Relaxed structures from a DFT study of these cases:
- the reaction O-H* + Ru(dmbd)(CO)3 → O-Ru(CO)3(dmbd·H)* (Ru(dmbd)(CO)3 = tricarbonyl(2,3-dimethylbutadiene)ruthenium) at a full inhibitor layer of (dimethylamino)trimethylsilane (bound by SiMe3(NMe2) + H* → SiC3H9* + C2H7N; 2.8 per nm²), less one molecule per cell, on amorphous SiO2 with 4.1 OH per nm²
- tricarbonyl(2,3-dimethylbutadiene)ruthenium adsorbed on a full inhibitor layer of (dimethylamino)trimethylsilane (bound by SiMe3(NMe2) + H* → SiC3H9* + C2H7N; 2.8 per nm²), less one molecule per cell, on amorphous SiO2 with 4.1 OH per nm²
- the reaction Ru(dmbd)(CO)3 → Ru(dmbd)(CO)2* + CO (Ru(dmbd)(CO)3 = tricarbonyl(2,3-dimethylbutadiene)ruthenium) at a full inhibitor layer of (dimethylamino)trimethylsilane (bound by SiMe3(NMe2) + H* → SiC3H9* + C2H7N; 2.8 per nm²), less one molecule per cell, on amorphous SiO2 with 4.1 OH per nm²
- tricarbonyl(2,3-dimethylbutadiene)ruthenium adsorbed on a full inhibitor layer of (dimethylamino)trimethylsilane (bound by SiMe3(NMe2) + H* → SiC3H9* + C2H7N; 2.8 per nm²) on amorphous SiO2 with 4.1 OH per nm²
- the reaction O-H* + Ru(dmbd)(CO)3 → O-Ru(CO)3(dmbd·H)* (Ru(dmbd)(CO)3 = tricarbonyl(2,3-dimethylbutadiene)ruthenium) at a full inhibitor layer of (dimethylamino)trimethylsilane (bound by SiMe3(NMe2) + H* → SiC3H9* + C2H7N; 2.8 per nm²) on amorphous SiO2 with 4.1 OH per nm²

They can include metastable forms and reference structures, such as a clean host or a free molecule. Learned potentials proposed many of the starting structures, and made any amorphous part.

A slab (C21H54O63RuSi33), relaxed in r2SCAN+rVV10 with the first 34 atoms held:
172
Lattice="12.0481 0 0 -0.1842 12.0409 0 0 0 30" pbc="T T F"
H 6.495 8.504 6
H 1.397 2.37 6.221
H 5.891 4.253 6.189
H 11.44 11.547 6.236
O 0.269 11.591 6.618
O 0.771 2.226 6.933
O 8.161 3.645 7.092
H 10.633 4.226 7.212
Si 6.606 3.958 7.436
Si 6.571 8.685 7.449
Si 0.771 0.764 7.654
O 7.192 10.182 7.744
H 2.94 4.14 7.884
Si 9.444 3.98 8.027
O 5.941 2.668 8.148
O 7.549 7.546 8.092
O 5.076 8.57 8.086
O 2.237 0.405 8.21
O 6.488 5.182 8.481
O 9.145 0.083 8.704
O 11.695 0.874 8.784
O 9.067 5.368 8.81
O 3.884 10.753 8.875
O 9.703 2.679 8.951
Si 7.654 6.183 8.968
Si 7.948 10.878 9.001
Si 3.326 0.06 9.346
Si 10.2 1.178 9.301
Si 4.285 9.267 9.312
O 8.806 9.659 9.647
O 2.968 8.441 9.835
O 6.863 11.426 10.101
O 5.329 9.28 10.562
O 2.308 11.819 10.685
Si 3.022 4.304 9.325
O 3.052 5.898 9.463
Si 5.357 2.508 9.649
O 4.473 1.157 9.66
O 4.376 3.731 10
O 1.79 3.615 10.122
O 7.363 6.401 10.559
Si 2.86 7.023 10.575
O 6.573 2.609 10.717
O 10.359 1.115 10.908
Si 9.201 9.473 11.209
O 1.412 6.766 11.269
O 10.666 10.068 11.456
O 11.778 3.286 11.608
O 4.13 7.047 11.6
O 9.079 3.196 11.702
Si 1.349 3.337 11.659
O 9.048 7.954 11.692
Si 7.12 11.483 11.709
Si 10.482 2.382 11.927
Si 7.645 2.464 11.909
Si 4.992 8.402 11.925
Si 7.725 7.056 12.002
Si 1.964 0.314 12.107
O 7.933 0.878 12.082
O 8.164 10.336 12.093
O 2.008 1.942 12.178
O 0.248 11.942 12.329
O 6.433 7.953 12.504
O 1.843 4.586 12.605
O 5.883 11.259 12.73
Si 1.249 6.109 12.752
Si 11.334 10.728 12.769
O 4.027 9.268 12.898
O 8.072 6.068 13.233
O 2.671 11.605 13.229
O 7.094 2.943 13.349
O 0.225 9.53 13.323
O 10.652 1.9 13.453
H 4.408 2.868 13.466
O 11.853 5.942 13.463
O 1.921 7.287 13.672
O 10.197 11.363 13.759
Si 3.33 10.302 13.932
Si 1.084 8.566 14.292
H 5.221 5.472 14.432
Si 5.889 11.382 14.365
Si 10.135 0.773 14.497
C 3.988 2.68 14.456
H 3.003 3.156 14.47
H 7.782 8.752 14.506
H 3.851 1.611 14.585
O 6.141 0.895 14.735
Si 7.215 2.084 14.722
Si 8.45 6.539 14.787
O 8.495 8.165 14.776
O 8.642 1.334 14.928
O 2.258 9.521 14.871
O 4.463 10.865 14.918
Si 11.552 6.36 15.027
O 7.042 10.542 15.11
H 3.64 5.476 15.218
O 9.986 6.154 15.184
O -0.009 7.913 15.282
C 4.709 5.312 15.386
Si 4.938 3.523 15.812
O 10.94 0.671 15.857
H 1.901 1.305 15.936
O 6.633 3.128 15.856
O 7.548 5.849 15.893
O 10.591 3.401 16.135
O 0.348 5.513 16.116
H 5.076 6.052 16.085
C 9.516 3.705 16.358
H 1.024 2.748 16.469
H 6.36 7.848 16.543
H 4.948 8.919 16.464
H 1.039 10.654 16.639
C 1.324 1.74 16.757
H 9.238 9.173 16.837
Si 6.998 10.216 16.774
H 2.772 7.321 16.921
C 5.897 8.738 16.973
H 9.302 10.915 17.116
Si 11.944 0.638 17.156
H 4.031 1.817 17.277
Ru 7.921 4.402 17.307
C 8.746 10.003 17.344
H 11.538 10.236 17.38
C 0.319 10.944 17.406
H 5.211 11.849 17.375
H 6.995 0.56 17.451
C 4.394 2.829 17.455
H 1.984 1.808 17.621
H 3.292 5.767 17.574
Si 0.803 5.984 17.662
C 2.568 6.572 17.69
C 6.254 11.684 17.653
H 6.169 6.237 17.774
H 10.782 7.414 17.833
H 3.601 3.394 17.946
H 0.219 8.344 17.951
H 5.673 8.534 18.021
H 5.235 2.745 18.141
C 11.793 7.408 18.243
H 5.462 4.747 18.434
H 8.792 9.845 18.425
H 0.812 10.844 18.377
H 10.549 2.165 18.546
C 9.001 5.22 18.531
C 6.312 5.42 18.474
C 7.857 3.035 18.578
H 1.413 3.773 18.618
C 10.983 1.172 18.66
H 11.723 4.023 18.712
H 2.758 7.042 18.661
H 6.289 11.516 18.733
C 0.64 4.52 18.799
H 10.17 0.474 18.872
H 7.689 7.533 18.916
H 11.706 7.395 19.332
O 7.8 2.238 19.4
O 9.688 5.604 19.363
H 11.632 1.199 19.54
H 0.74 4.861 19.833
C 6.563 5.94 19.839
C 7.267 7.281 19.89
H 5.277 3.571 20.037
H 6.571 8.083 20.155
H 8.081 7.304 20.616
C 5.448 4.01 21.015
C 6.166 5.325 20.974
H 4.475 4.12 21.507
H 6.011 3.283 21.611
C 6.385 5.907 22.338
H 6.864 6.883 22.327
H 5.43 6.009 22.865
H 6.997 5.235 22.951

A slab (C12H44O60Si33), relaxed in r2SCAN+rVV10 with the first 34 atoms held:
149
Lattice="12.0481 0 0 -0.1842 12.0409 0 0 0 27.5" pbc="T T F"
H 6.495 8.504 6
H 1.397 2.37 6.221
H 5.891 4.253 6.189
H 11.44 11.547 6.235
O 0.269 11.591 6.618
O 0.771 2.226 6.933
O 8.161 3.645 7.092
H 10.633 4.226 7.212
Si 6.606 3.958 7.436
Si 6.571 8.685 7.449
Si 0.771 0.764 7.654
O 7.192 10.182 7.743
H 2.94 4.14 7.884
Si 9.444 3.98 8.027
O 5.941 2.668 8.148
O 7.549 7.546 8.092
O 5.076 8.57 8.086
O 2.237 0.405 8.21
O 6.488 5.182 8.481
O 9.145 0.083 8.704
O 11.695 0.874 8.784
O 9.067 5.368 8.81
O 3.884 10.753 8.875
O 9.703 2.679 8.951
Si 7.654 6.183 8.968
Si 7.948 10.878 9
Si 3.326 0.06 9.347
Si 10.2 1.178 9.301
Si 4.285 9.267 9.312
O 8.806 9.659 9.647
O 2.968 8.441 9.835
O 6.863 11.426 10.101
O 5.329 9.28 10.562
O 2.308 11.819 10.685
Si 3.014 4.3 9.33
O 3.012 5.894 9.47
O 4.471 1.164 9.664
Si 5.359 2.517 9.656
O 4.381 3.746 9.991
O 1.805 3.591 10.147
O 7.315 6.465 10.517
Si 2.845 7.024 10.583
O 6.566 2.64 10.741
O 10.331 1.078 10.905
Si 9.198 9.497 11.224
O 1.401 6.771 11.29
O 10.665 10.061 11.538
O 11.76 3.235 11.567
O 4.131 7.037 11.587
Si 1.332 3.307 11.672
O 9.025 7.978 11.722
Si 7.099 11.491 11.714
O 9.069 3.173 11.805
Si 10.48 2.326 11.925
Si 4.984 8.396 11.917
Si 7.596 2.458 11.969
Si 7.683 7.097 11.954
Si 1.999 0.288 12.134
O 7.92 0.884 12.066
O 8.166 10.368 12.097
O 2.011 1.924 12.216
O 0.292 11.885 12.368
O 6.42 7.965 12.515
O 1.739 4.566 12.639
O 5.862 11.3 12.737
Si 1.188 6.102 12.765
Si 11.376 10.687 12.849
O 4.016 9.265 12.865
O 8.001 5.957 13.028
O 2.716 11.592 13.262
O 10.695 1.856 13.441
O 7.028 2.899 13.418
O 11.753 6.044 13.429
O 0.24 9.461 13.394
H 9.414 3.872 13.61
O 1.928 7.209 13.706
O 10.319 11.351 13.911
Si 3.377 10.273 13.953
Si 1.142 8.503 14.347
Si 5.915 11.388 14.384
Si 10.161 0.797 14.546
O 9.344 4.241 14.498
Si 8.618 5.695 14.501
H 4.09 3.468 14.713
O 6.064 0.901 14.803
O 8.617 1.214 14.841
H 1.544 1.942 14.85
Si 7.217 2.033 14.803
Si 11.306 6.506 14.95
O 9.723 6.838 14.862
O 2.338 9.441 14.876
O 4.531 10.773 14.947
H 4.902 5.01 15.017
O 7.152 10.588 15.003
O 0.082 7.857 15.384
C 4.368 4.183 15.492
H 0.945 11.168 15.505
H 0.761 3.251 15.73
O 7.502 5.706 15.664
C 1.303 2.311 15.851
H 3.442 4.584 15.913
H 7.279 4.79 15.899
O 10.892 0.955 15.956
O 11.64 5.389 16.049
H 9.669 9.046 15.952
O 6.894 2.989 16.07
H 2.251 2.52 16.346
H 6.662 7.793 16.291
H 9.901 10.708 16.508
Si 7.513 10.113 16.566
C 0.903 11.406 16.567
Si 0.3 1.026 16.742
C 9.333 9.792 16.671
Si 5.422 3.397 16.809
H 4.365 1.134 16.868
H 5.42 8.876 16.935
H 1.928 11.373 16.942
C 6.482 8.623 16.974
H 0.331 10.616 17.058
H 10.048 3.101 17.223
H 7.771 0.389 17.49
H 8.983 4.475 17.487
C 4.611 1.916 17.588
Si 11.29 5.23 17.67
H 9.578 9.431 17.673
C 7.064 11.5 17.729
H 5.99 11.692 17.704
C 9.904 3.997 17.829
H 6.236 5.546 17.789
H 9.743 7.14 17.87
H 6.705 8.268 17.985
H 3.687 2.241 18.075
H 1.292 3.871 18.088
C 5.851 4.598 18.164
H 11.403 7.667 18.174
C 10.688 6.859 18.342
H 5.252 1.491 18.362
H 1.55 5.59 18.4
C 0.838 4.767 18.512
C -0.006 1.333 18.552
H 4.952 4.811 18.75
H 11.607 2.299 18.79
H 6.592 4.168 18.842
H 7.324 11.226 18.755
H 11.372 0.556 18.931
H 9.746 3.693 18.867
H 0.938 1.244 19.098
H 10.509 6.78 19.418
H 0.692 4.597 19.581

A slab (C20H54O62RuSi33), relaxed in r2SCAN+rVV10 with the first 34 atoms held:
170
Lattice="12.0481 0 0 -0.1842 12.0409 0 0 0 30" pbc="T T F"
H 6.495 8.504 6
H 1.397 2.37 6.221
H 5.891 4.253 6.189
H 11.44 11.547 6.236
O 0.269 11.591 6.618
O 0.771 2.226 6.933
O 8.161 3.645 7.092
H 10.633 4.226 7.212
Si 6.606 3.958 7.436
Si 6.571 8.685 7.449
Si 0.771 0.764 7.654
O 7.192 10.182 7.744
H 2.94 4.14 7.884
Si 9.444 3.98 8.027
O 5.941 2.668 8.148
O 7.549 7.546 8.092
O 5.076 8.57 8.086
O 2.237 0.405 8.21
O 6.488 5.182 8.481
O 9.145 0.083 8.704
O 11.695 0.874 8.784
O 9.067 5.368 8.81
O 3.884 10.753 8.875
O 9.703 2.679 8.951
Si 7.654 6.183 8.968
Si 7.948 10.878 9.001
Si 3.326 0.06 9.346
Si 10.2 1.178 9.301
Si 4.285 9.267 9.312
O 8.806 9.659 9.647
O 2.968 8.441 9.835
O 6.863 11.426 10.101
O 5.329 9.28 10.562
O 2.308 11.819 10.685
Si 3.01 4.301 9.335
O 2.973 5.893 9.496
O 4.466 1.17 9.665
Si 5.358 2.521 9.654
O 4.386 3.757 9.987
O 1.815 3.572 10.156
O 7.303 6.468 10.513
Si 2.828 7.032 10.605
O 6.573 2.643 10.729
O 10.34 1.076 10.904
Si 9.201 9.495 11.228
O 1.4 6.791 11.352
O 11.775 3.237 11.58
O 4.125 7.043 11.595
O 10.676 10.024 11.571
Si 1.345 3.307 11.687
O 9.014 7.975 11.717
Si 7.107 11.501 11.706
O 9.088 3.18 11.776
Si 10.491 2.327 11.921
Si 7.616 2.47 11.948
Si 7.672 7.097 11.95
Si 4.981 8.401 11.921
Si 1.991 0.286 12.13
O 7.926 0.893 12.063
O 8.175 10.379 12.095
O 2.016 1.919 12.232
O 0.282 11.885 12.357
O 6.417 7.971 12.519
O 1.76 4.569 12.648
O 5.848 11.307 12.7
Si 1.208 6.101 12.828
O 4.017 9.257 12.89
Si 11.387 10.682 12.87
O 7.98 5.949 13.018
O 2.703 11.567 13.248
O 10.689 1.856 13.438
O 7.068 2.933 13.393
O 0.296 9.493 13.433
O 11.801 5.996 13.548
H 9.446 3.904 13.622
O 1.947 7.223 13.758
O 10.321 11.347 13.92
Si 3.377 10.277 13.963
H 4.336 3.194 14.274
Si 5.91 11.428 14.34
Si 1.158 8.513 14.401
Si 10.162 0.798 14.549
O 9.351 4.275 14.506
Si 8.616 5.725 14.489
H 4.938 4.832 14.553
O 6.068 0.942 14.734
O 8.62 1.226 14.847
Si 7.233 2.063 14.776
O 9.71 6.894 14.799
H 1.586 2.419 14.946
O 4.531 10.823 14.932
C 4.403 3.996 15.014
Si 11.276 6.532 15.024
O 2.38 9.435 14.951
O 7.147 10.626 14.956
H 1.147 11.665 15.115
H 3.389 4.326 15.233
O 0.076 7.881 15.419
H 0.338 3.446 15.658
O 7.515 5.76 15.666
C 1.094 2.693 15.884
H 7.265 4.858 15.925
O 10.902 0.958 15.951
O 6.863 3.017 16.027
H 9.543 8.976 16.045
H 6.464 7.8 16.121
O 11.465 5.488 16.218
C 1.124 11.723 16.203
H 5.235 9.044 16.435
H 1.845 3.167 16.516
Si 5.287 3.41 16.543
Si 7.387 10.107 16.526
H 2.158 11.747 16.549
H 4.282 1.133 16.642
H 9.767 10.649 16.581
H 0.659 10.81 16.58
Si 0.339 1.182 16.661
C 9.184 9.737 16.736
C 6.23 8.654 16.758
O 2.575 5.898 16.891
C 2.982 6.965 17.012
H 10.07 2.925 17.133
C 4.464 1.951 17.34
H 8.765 4.071 17.359
H 5.735 5.707 17.435
Ru 3.443 8.756 17.465
H 5.852 11.763 17.549
H 7.703 0.312 17.565
C 9.736 3.761 17.747
H 9.066 6.853 17.705
C 6.891 11.466 17.694
H 3.503 2.263 17.758
C 5.518 4.72 17.843
Si 10.906 5.207 17.767
H 0.85 8.087 17.85
H 6.203 8.314 17.794
H 9.376 9.395 17.755
H 5.062 1.573 18.172
C 9.949 6.701 18.332
H 10.556 7.607 18.304
H 4.605 4.795 18.439
C 1.549 8.73 18.398
H 1.09 9.728 18.394
C 3.521 10.435 18.375
C 0.112 1.239 18.502
H 0.963 4.108 18.491
H 6.332 4.444 18.52
H 6.993 11.134 18.731
H 11.647 0.33 18.828
H 9.575 3.394 18.765
H 11.593 2.096 18.859
C 0.322 4.903 18.872
H 1.091 1.251 18.992
H 0.937 5.798 18.988
O 3.435 11.341 19.074
H 4.579 7.027 19.158
C 4.084 7.995 19.297
H 9.605 6.561 19.361
H 4.844 8.661 19.733
C 1.709 8.25 19.815
H -0.023 4.606 19.867
C 2.922 7.869 20.237
H 11.805 7.48 20.302
H -0.063 9.207 20.536
C 0.457 8.25 20.64
H 3.715 6.331 21.494
C 3.252 7.319 21.591
H 0.645 8.086 21.701
H 3.986 7.953 22.1
H 2.384 7.215 22.239

A slab (C18H46O63RuSi32), relaxed in r2SCAN+rVV10 with the first 34 atoms held:
160
Lattice="12.0481 0 0 -0.1842 12.0409 0 0 0 30" pbc="T T F"
H 6.495 8.504 6
H 1.397 2.37 6.221
H 5.891 4.253 6.189
H 11.44 11.547 6.236
O 0.269 11.591 6.618
O 0.771 2.226 6.933
O 8.161 3.645 7.092
H 10.633 4.226 7.212
Si 6.606 3.958 7.436
Si 6.571 8.685 7.449
Si 0.771 0.764 7.654
O 7.192 10.182 7.744
H 2.94 4.14 7.884
Si 9.444 3.98 8.027
O 5.941 2.668 8.148
O 7.549 7.546 8.092
O 5.076 8.57 8.086
O 2.237 0.405 8.21
O 6.488 5.182 8.481
O 9.145 0.083 8.704
O 11.695 0.874 8.784
O 9.067 5.368 8.81
O 3.884 10.753 8.875
O 9.703 2.679 8.951
Si 7.654 6.183 8.968
Si 7.948 10.878 9.001
Si 3.326 0.06 9.346
Si 10.2 1.178 9.301
Si 4.285 9.267 9.312
O 8.806 9.659 9.647
O 2.968 8.441 9.835
O 6.863 11.426 10.101
O 5.329 9.28 10.562
O 2.308 11.819 10.685
Si 3.012 4.302 9.327
O 3.039 5.898 9.449
O 4.471 1.161 9.661
Si 5.355 2.516 9.655
O 4.373 3.741 9.99
O 1.797 3.615 10.151
O 7.29 6.455 10.515
Si 2.862 7.018 10.567
O 6.542 2.641 10.756
O 10.337 1.102 10.907
Si 9.211 9.481 11.213
O 1.416 6.774 11.26
O 10.691 10.015 11.505
O 11.736 3.279 11.551
O 4.141 7.035 11.581
O 9.038 3.189 11.749
Si 1.304 3.324 11.669
O 9.008 7.964 11.705
Si 7.111 11.478 11.719
Si 10.449 2.378 11.914
Si 7.673 7.078 11.943
Si 4.973 8.403 11.919
Si 7.596 2.465 11.965
Si 1.999 0.291 12.132
O 7.897 0.882 12.066
O 8.2 10.37 12.091
O 1.966 1.926 12.203
O 0.317 11.823 12.378
O 6.41 7.959 12.532
O 1.714 4.58 12.645
Si 1.186 6.128 12.736
Si 11.378 10.638 12.832
O 5.909 11.221 12.778
O 3.988 9.251 12.877
O 7.994 5.946 13.04
O 11.726 6.138 13.328
O 2.749 11.62 13.257
O 10.694 1.883 13.421
O 7.054 2.875 13.437
O 0.169 9.388 13.429
O 1.946 7.221 13.687
O 10.301 11.323 13.848
Si 3.356 10.282 13.958
Si 1.132 8.479 14.366
Si 5.928 11.324 14.424
Si 10.203 0.769 14.487
Si 8.36 6.131 14.616
O 9.714 7.022 14.726
O 6.07 0.85 14.809
O 8.652 1.144 14.802
Si 7.248 1.947 14.771
H 4.223 3.57 14.866
Si 11.246 6.532 14.857
H 6.625 7.502 14.851
O 2.268 9.502 14.884
H 1.829 1.666 14.953
H 5.162 5.066 14.987
O 4.527 10.722 14.958
O 7.138 10.543 15.122
H 0.983 3.174 15.35
O 8.753 4.753 15.357
O 7.115 6.85 15.365
O 0.144 7.743 15.424
C 4.613 4.318 15.563
H 8.077 4.129 15.699
C 1.441 2.276 15.773
O 10.999 0.89 15.858
H 10.586 4.751 15.902
O 11.402 5.276 15.863
H 3.756 4.82 16.022
O 7.05 2.903 16.061
H 9.46 8.812 16.112
H 2.301 2.591 16.368
H 10.075 10.443 16.388
C 9.354 9.7 16.733
Si 7.623 10.341 16.722
H 1.186 11.155 16.688
Si 0.231 1.321 16.812
Si 5.697 3.541 16.858
H 2.599 7.267 16.899
H 4.484 1.376 17.112
H 6.604 8.134 17.226
H 8.458 0.642 17.319
H 5.403 9.437 17.303
C 6.434 9.165 17.537
C 0.806 11.805 17.481
H 6.728 0.365 17.585
H 6.848 5.622 17.557
H 4.275 7.369 17.606
H 1.041 5.639 17.668
C 7.534 11.954 17.651
C 4.788 2.196 17.767
C 3.225 7.172 17.78
H 9.627 9.428 17.754
H 11.242 3.324 17.859
H 1.83 0.003 18.138
H 2.091 4.292 18.066
C 6.419 4.753 18.059
H 0.078 11.232 18.061
C 11.593 2.349 18.205
H 3.881 2.62 18.21
C 1.693 5.24 18.445
H 5.379 1.78 18.584
H 6.552 9.221 18.622
H 10.755 1.832 18.68
H 7.203 4.275 18.652
H 5.654 5.113 18.748
C 2.823 6.179 18.737
H 7.722 11.745 18.709
O 11.772 8.538 18.768
H 0.303 2.524 18.972
O 3.848 10.926 19.032
C 0.818 8.439 19.094
H 1.088 5.013 19.322
H 5.229 7.394 19.341
C 3.363 9.91 19.253
Ru 2.629 8.189 19.652
C 3.513 6.191 19.986
C 4.529 7.199 20.142
H 3.737 4.307 20.957
C 3.186 5.243 21.1
H 4.952 7.303 21.135
H 2.126 4.998 21.154
C 2.2 8.505 21.483
H 3.495 5.657 22.06
O 1.981 8.671 22.596

A slab (C18H46O63RuSi32), relaxed in r2SCAN+rVV10 with the first 34 atoms held:
160
Lattice="12.0481 0 0 -0.1842 12.0409 0 0 0 30" pbc="T T F"
H 6.495 8.504 6
H 1.397 2.37 6.221
H 5.891 4.253 6.189
H 11.44 11.547 6.236
O 0.269 11.591 6.618
O 0.771 2.226 6.933
O 8.161 3.645 7.092
H 10.633 4.226 7.212
Si 6.606 3.958 7.436
Si 6.571 8.685 7.449
Si 0.771 0.764 7.654
O 7.192 10.182 7.744
H 2.94 4.14 7.884
Si 9.444 3.98 8.027
O 5.941 2.668 8.148
O 7.549 7.546 8.092
O 5.076 8.57 8.086
O 2.237 0.405 8.21
O 6.488 5.182 8.481
O 9.145 0.083 8.704
O 11.695 0.874 8.784
O 9.067 5.368 8.81
O 3.884 10.753 8.875
O 9.703 2.679 8.951
Si 7.654 6.183 8.968
Si 7.948 10.878 9.001
Si 3.326 0.06 9.346
Si 10.2 1.178 9.301
Si 4.285 9.267 9.312
O 8.806 9.659 9.647
O 2.968 8.441 9.835
O 6.863 11.426 10.101
O 5.329 9.28 10.562
O 2.308 11.819 10.685
Si 3.014 4.303 9.327
O 3.047 5.899 9.446
O 4.472 1.16 9.661
Si 5.356 2.515 9.656
O 4.373 3.739 9.991
O 1.796 3.621 10.151
O 7.293 6.452 10.517
Si 2.864 7.018 10.565
O 6.543 2.64 10.756
O 10.334 1.099 10.908
O 1.416 6.772 11.25
Si 9.21 9.479 11.212
O 10.691 10.015 11.496
O 11.736 3.272 11.55
O 4.14 7.035 11.581
O 9.04 3.186 11.75
Si 1.303 3.326 11.669
O 9.007 7.962 11.708
Si 7.112 11.476 11.719
Si 10.45 2.373 11.917
Si 7.673 7.075 11.947
Si 4.973 8.404 11.918
Si 7.598 2.464 11.966
Si 1.996 0.295 12.13
O 7.895 0.881 12.07
O 8.201 10.368 12.091
O 1.972 1.931 12.202
O 0.309 11.837 12.367
O 6.41 7.96 12.532
O 1.704 4.583 12.646
Si 1.176 6.131 12.726
Si 11.378 10.645 12.819
O 5.911 11.216 12.779
O 3.989 9.253 12.876
O 7.984 5.948 13.052
O 11.712 6.157 13.306
O 2.74 11.619 13.255
O 10.694 1.879 13.425
O 7.059 2.879 13.438
O 0.186 9.402 13.408
O 1.94 7.219 13.68
O 10.298 11.32 13.839
Si 3.353 10.283 13.954
Si 1.128 8.482 14.352
Si 5.926 11.326 14.425
Si 10.202 0.763 14.488
Si 8.344 6.143 14.631
H 4.262 3.412 14.72
O 9.704 7.022 14.731
O 6.075 0.853 14.802
O 8.654 1.148 14.807
Si 7.251 1.952 14.773
Si 11.237 6.536 14.841
H 6.627 7.534 14.831
H 5.077 4.973 14.889
O 2.27 9.497 14.879
H 1.874 1.614 14.976
O 4.521 10.731 14.956
O 7.128 10.543 15.136
H 0.957 3.092 15.32
C 4.552 4.186 15.436
O 8.727 4.774 15.392
O 7.098 6.883 15.363
O 0.124 7.76 15.399
H 8.051 4.148 15.728
C 1.443 2.224 15.774
H 3.632 4.615 15.842
O 11.43 5.266 15.823
O 10.996 0.859 15.862
H 10.61 4.754 15.917
O 7.032 2.908 16.062
H 9.345 8.645 16.325
H 10.007 10.278 16.267
H 2.272 2.593 16.381
H 2.176 6.851 16.582
H 1.179 11.089 16.571
Si 7.59 10.346 16.744
Si 0.247 1.249 16.811
Si 5.617 3.495 16.795
C 9.292 9.631 16.78
H 3.908 6.935 16.907
H 4.528 1.27 17.034
H 6.305 8.252 17.169
H 8.607 0.587 17.326
C 2.915 7.076 17.349
C 0.827 11.702 17.405
H 6.854 0.485 17.527
H 1.428 4.792 17.461
H 6.625 5.653 17.489
H 5.324 9.692 17.492
H 2.824 8.127 17.621
C 6.326 9.262 17.579
C 7.605 11.979 17.642
C 4.767 2.106 17.695
H 9.619 9.534 17.818
H 11.273 3.219 17.925
C 6.195 4.786 17.994
H 0.113 11.107 17.979
H 1.689 11.904 18.048
H 3.83 2.479 18.116
C 11.644 2.241 18.241
O 10.842 7.14 18.262
C 1.983 4.926 18.383
H 5.37 1.736 18.526
C 2.742 6.143 18.509
H 5.352 5.13 18.6
H 6.564 9.185 18.643
H 10.829 1.713 18.74
H 6.944 4.374 18.675
H 7.734 11.778 18.71
H 2.357 4.006 18.819
C 11.728 6.791 18.898
H 0.376 2.418 18.985
H 3.714 8.524 19.524
C 3.284 6.416 19.798
H 5.11 7.503 19.857
Ru 1.093 6.121 20
C 4.054 7.665 20.1
H 3.128 4.384 20.604
C 0.065 4.752 20.844
C 3.024 5.441 20.821
H 3.994 7.906 21.161
C 0.859 7.487 21.316
O 11.54 3.911 21.369
H 3.307 5.714 21.831
O 0.751 8.295 22.122
